Relaxed point defects in NaCuO2 (C2/m)

Each is one defect in a periodic cell, named by the atoms that it adds and removes. Nearby atoms may have rearranged, and its site needn't be the most stable one. Unless it was free, the lattice is the bulk crystal's, which may come from another functional.

Cu in place of one O atom (Cu18Na17O33, charge +1), loosely relaxed in r2SCAN:
68
Lattice="-9.5802 -1.3647 0.1273 3.1774 8.188 5.1805 3.2095 8.188 -5.2654" pbc="T T T"
Cu 3.167 8.203 -5.081
O -2.401 6.821 -4.239
O 0.358 8.19 -4.053
O 3.459 9.489 -3.803
O -6.136 5.553 -3.665
Na -4.091 6.9 -2.933
Na -1.527 5.382 -2.574
Na 1.323 6.643 -2.637
Na -1.506 8.217 -2.599
Na 1.318 9.734 -2.638
Na -1.67 10.927 -2.574
Na -4.802 4.077 -2.501
Na -4.809 9.618 -2.454
Cu -6.282 6.788 -1.948
O 2.82 10.851 -1.26
O -3.502 2.73 -1.173
O -3.502 5.497 -1.21
O -3.472 8.237 -1.177
O -0.328 12.259 -1.2
O 2.857 13.613 -1.23
O -6.709 1.377 -1.121
O -0.284 4.045 -1.076
O -6.755 4.114 -1.119
O -0.35 6.806 -1.128
O -0.377 9.547 -1.136
O -3.491 11.004 -1.047
Cu 3.174 9.507 -0.063
Cu 3.143 12.218 -0.059
Cu 0.164 13.639 -0.111
Cu -6.229 0.006 -0.028
Cu -3.206 1.367 0.023
Cu -3.237 4.12 -0.006
Cu -3.216 6.849 0.004
Cu -0.03 8.189 0.043
Cu -0.028 10.924 0.02
Cu 3.164 14.986 -0.044
Cu -6.44 2.738 0.084
Cu -6.413 5.453 0.08
Cu 0.002 5.454 0.068
Cu -3.196 9.577 0.065
Cu -0.006 2.717 0.162
Cu -3.226 12.318 0.205
O 3.483 13.579 1.11
O -6.101 1.328 1.242
O -2.981 2.77 1.193
O -2.944 5.478 1.185
O -6.111 6.803 1.211
O 0.329 6.839 1.218
O -2.916 8.187 1.213
O 0.283 9.561 1.212
O 3.437 10.901 1.174
O 0.31 12.317 1.162
O -6.163 4.058 1.318
O 0.276 4.117 1.289
O -2.932 10.903 1.308
Na -1.652 4.149 2.622
Na -1.562 6.836 2.567
Na 1.624 8.206 2.642
Na -1.616 9.542 2.639
Na 1.589 10.892 2.632
Na 4.752 12.208 2.566
Na -4.828 5.448 2.691
Na 1.583 5.507 2.675
Na -4.819 8.158 2.68
O -3.394 6.819 3.977
O -0.303 8.178 4.028
O 2.903 9.541 4.157
O -6.687 5.501 4.289

Cu in place of one O atom (Cu18Na17O33, charge -1), loosely relaxed in r2SCAN:
68
Lattice="-9.5802 -1.3647 0.1273 3.1774 8.188 5.1805 3.2095 8.188 -5.2654" pbc="T T T"
O 3.649 9.539 -4.113
O -5.955 5.478 -3.984
O -2.761 6.833 -4.017
O 0.384 8.187 -4.032
Na 1.72 6.641 -2.911
Na 1.733 9.734 -2.924
Na -4.596 6.833 -2.666
Na -4.751 4.076 -2.558
Na 1.58 4.053 -2.599
Na -1.544 5.461 -2.576
Na -1.481 8.193 -2.61
Na -4.735 9.573 -2.552
Na -1.552 10.901 -2.564
O 2.897 10.888 -1.286
O -0.265 4.128 -1.178
O -3.509 5.483 -1.166
O -3.415 8.198 -1.183
O -3.474 10.934 -1.16
O -0.254 12.256 -1.186
O 2.874 13.633 -1.225
O -6.735 1.357 -1.1
O -3.504 2.741 -1.136
O -6.707 4.095 -1.135
O -0.119 6.86 -1.149
O -0.135 9.513 -1.133
Cu 1.415 8.196 -0.878
Cu 3.198 12.248 -0.065
Cu -3.206 1.366 0.046
Cu 0.064 2.729 -0.027
Cu -3.24 4.117 0.047
Cu -3.184 6.831 0.026
Cu 3.106 9.549 -0.046
Cu -3.18 9.575 0.036
Cu -3.151 12.293 0.023
Cu 0.036 13.638 -0.002
Cu 3.176 15.006 -0.041
Cu -6.375 0 0.08
Cu -6.379 2.729 0.078
Cu -6.485 5.443 0.093
Cu 0.017 5.464 0.058
Cu 0.04 10.918 0.055
Cu -0.499 8.167 0.325
O 3.471 13.614 1.126
O -2.928 2.751 1.228
O 0.28 4.064 1.213
O -2.956 5.486 1.246
O -6.205 6.816 1.216
O -2.781 8.192 1.198
O -2.924 10.945 1.244
O 3.567 10.945 1.154
O 0.325 12.299 1.219
O -6.037 1.358 1.264
O -6.047 4.031 1.304
O 0.128 6.714 1.386
O 0.144 9.65 1.366
Na -1.611 4.153 2.63
Na 1.589 5.457 2.612
Na -4.796 8.16 2.618
Na 1.515 8.194 2.595
Na 1.614 10.93 2.619
Na -4.827 5.433 2.665
Na -1.697 6.808 2.74
Na -1.687 9.589 2.724
O 2.918 9.554 3.947
O -0.353 8.193 4.043
O -6.676 5.463 4.092
O -3.561 6.821 4.085
Cu -6.313 6.833 5.257

Cu in place of one Na atom (Cu18Na16O34, charge +1, atomic moments summing to 1 μB), relaxed in r2SCAN:
68
Lattice="-9.5802 -1.3647 0.1273 3.1774 8.188 5.1805 3.2095 8.188 -5.2654" pbc="T T T"
Cu 3.062 8.184 -5.171
O -2.952 6.817 -3.985
O 0.369 8.217 -3.996
O -6.125 5.443 -3.915
O 3.12 9.552 -3.875
Na -1.623 5.442 -2.596
Na 1.587 6.766 -2.645
Na -1.601 8.177 -2.611
Cu 1.589 9.55 -2.634
Na -1.577 10.929 -2.631
Na -4.799 4.075 -2.531
Na -4.825 6.815 -2.516
Na -4.813 9.565 -2.525
O 0.056 9.552 -1.395
O 2.791 8.234 -1.28
O 2.803 10.889 -1.273
O -0.293 4.058 -1.154
O -0.27 6.798 -1.231
O -3.49 8.189 -1.151
O -3.45 10.925 -1.159
O -0.278 12.298 -1.229
O 2.895 13.671 -1.23
O -6.675 1.36 -1.112
O -3.482 2.724 -1.12
O -6.712 4.088 -1.116
O -3.499 5.442 -1.125
Cu 0.119 8.183 -0.103
Cu 3.14 9.556 -0.06
Cu 0.112 10.921 -0.1
Cu 3.144 12.279 -0.066
Cu -0.018 5.458 -0.003
Cu -3.208 6.826 0.047
Cu -3.209 9.553 0.04
Cu -3.185 12.282 0.048
Cu -0.042 13.649 -0.011
Cu 3.206 15.015 -0.023
Cu -6.406 0.001 0.082
Cu -3.174 1.362 0.054
Cu -6.408 2.728 0.074
Cu -0.153 2.734 0.098
Cu -3.17 4.087 0.068
Cu -6.445 5.466 0.053
O 0.258 6.858 1.149
O 0.381 9.55 1.081
O 3.453 10.913 1.117
O 0.246 12.25 1.149
O 3.457 13.623 1.141
O -6.117 4.112 1.247
O 0.236 4.119 1.225
O -2.903 5.466 1.235
O -6.133 6.828 1.241
O -2.943 8.194 1.234
O -2.908 10.911 1.225
O -6.13 1.366 1.274
O -2.824 2.684 1.273
Na -1.621 4.154 2.637
Na 1.589 5.476 2.589
Na -1.633 6.85 2.639
Na 1.572 8.197 2.592
Na -1.573 9.554 2.593
Na 1.569 10.91 2.583
Na -4.812 5.478 2.652
Na -4.867 8.189 2.709
Na -4.804 10.891 2.661
O -3.528 6.831 4.076
O -0.312 8.192 4.058
O 2.759 9.556 4.094
O -6.683 5.492 4.152

One Na vacancy (Cu34Na33O68, charge -1), relaxed in r2SCAN:
135
Lattice="-6.4189 2.7293 10.5307 3.1934 12.282 -0.0424 -3.1613 6.8233 -10.4034" pbc="T T T"
O -2.74 8.189 -9.279
O -2.857 10.913 -9.217
Na -1.58 9.55 -7.81
Na -1.597 12.314 -7.802
Na -1.577 15.143 -7.807
Na -1.579 18.175 -7.814
O -0.271 10.926 -6.42
O -0.283 13.663 -6.414
O -3.48 15.001 -6.371
O -0.255 16.4 -6.392
O -3.355 6.826 -6.313
O -3.357 9.55 -6.312
O -3.463 12.259 -6.35
Cu 0.015 12.293 -5.23
Cu -3.18 13.639 -5.177
Cu 0.02 15.02 -5.217
Cu -3.179 16.375 -5.191
Cu -3.211 19.105 -5.164
Cu -3.134 5.46 -5.143
Cu -3.128 8.188 -5.137
Cu -3.143 10.918 -5.142
O 0.311 10.923 -4.045
O -2.89 12.304 -3.963
O 0.311 13.645 -4.037
O -2.892 15.016 -3.998
O 0.32 16.358 -4.008
O -2.882 17.733 -3.993
O -2.865 6.818 -3.941
O -6.104 8.184 -3.925
O -2.87 9.561 -3.941
O -6.063 10.92 -3.945
Na -1.588 2.724 -2.584
Na -1.582 5.451 -2.577
Na -4.783 6.825 -2.553
Na -1.583 8.183 -2.576
Na -1.59 10.922 -2.592
Na 1.6 12.286 -2.635
Na -1.599 13.655 -2.604
Na -4.778 15.006 -2.553
Na -1.594 16.384 -2.604
Na -4.779 9.548 -2.546
Na -4.78 12.279 -2.543
Na -4.784 17.738 -2.549
Na -4.798 20.468 -2.536
O -0.27 1.368 -1.211
O -0.298 4.101 -1.188
O -3.496 5.477 -1.172
O -0.285 6.819 -1.186
O -0.291 9.532 -1.218
O -0.31 12.276 -1.24
O -0.314 15.017 -1.239
O -3.491 8.19 -1.142
O -6.678 9.552 -1.102
O -3.49 10.913 -1.135
O -6.676 12.285 -1.103
O -3.494 13.644 -1.139
O -6.678 15.015 -1.104
O -3.491 16.374 -1.144
O -3.49 19.105 -1.144
Cu 0.03 2.729 -0.015
Cu -3.238 4.092 0.006
Cu 0.001 5.46 0.008
Cu -3.198 6.815 0.037
Cu 0.002 8.196 -0.005
Cu -0.038 10.917 -0.039
Cu -0.053 13.648 -0.043
Cu -3.209 15.009 0.049
Cu -3.204 17.739 0.046
Cu -6.387 8.187 0.087
Cu -3.195 9.543 0.05
Cu -9.554 9.56 0.109
Cu -6.393 10.918 0.09
Cu -3.204 12.276 0.052
Cu -6.388 13.65 0.087
Cu -6.395 16.382 0.088
Cu -6.398 19.114 0.087
O 0.175 12.285 1.132
O -3.019 2.727 1.176
O -2.921 5.435 1.212
O 0.304 6.836 1.188
O -2.895 8.172 1.234
O 0.282 9.576 1.168
O -2.911 10.91 1.24
O -2.936 13.646 1.241
O -2.928 16.376 1.238
O -6.102 6.821 1.277
O -6.086 9.55 1.273
O -6.089 12.285 1.274
O -6.104 15.016 1.276
O -6.097 17.747 1.274
O -6.087 20.481 1.266
Na -1.602 3.662 2.632
Na -1.6 6.697 2.626
Na -1.582 9.525 2.619
Na -1.603 12.29 2.629
Na -1.605 14.997 2.63
Na -4.785 5.441 2.67
Na -4.783 8.18 2.668
Na -7.994 9.569 2.721
Na -4.792 10.911 2.671
Na -4.811 13.651 2.679
Na -4.814 16.385 2.681
Na -4.81 19.12 2.68
O -0.324 10.923 4.036
O -3.511 4.082 4.085
O -6.688 5.461 4.115
O -3.503 6.816 4.076
O -6.669 8.189 4.112
O -3.494 9.549 4.073
O -6.666 10.92 4.11
O -3.512 12.28 4.076
O -0.444 13.646 4.102
O -3.515 15.015 4.077
Cu -3.239 2.722 5.286
Cu -3.2 5.451 5.263
Cu -6.392 6.826 5.304
Cu -3.205 8.183 5.261
Cu -6.391 9.556 5.301
Cu -3.21 10.915 5.262
Cu -6.396 12.289 5.299
Cu -3.206 13.647 5.26
Cu -3.211 16.378 5.263
O -6.108 5.46 6.494
O -2.917 6.82 6.453
O -6.105 8.19 6.493
O -2.918 9.55 6.452
O -6.106 10.921 6.489
O -2.922 12.28 6.452
O -2.92 15.013 6.452
Na -4.801 4.095 7.889
Na -4.815 6.823 7.9
Na -4.818 9.558 7.899
Na -4.818 12.284 7.894
O -3.521 10.921 9.3
O -3.534 13.645 9.296
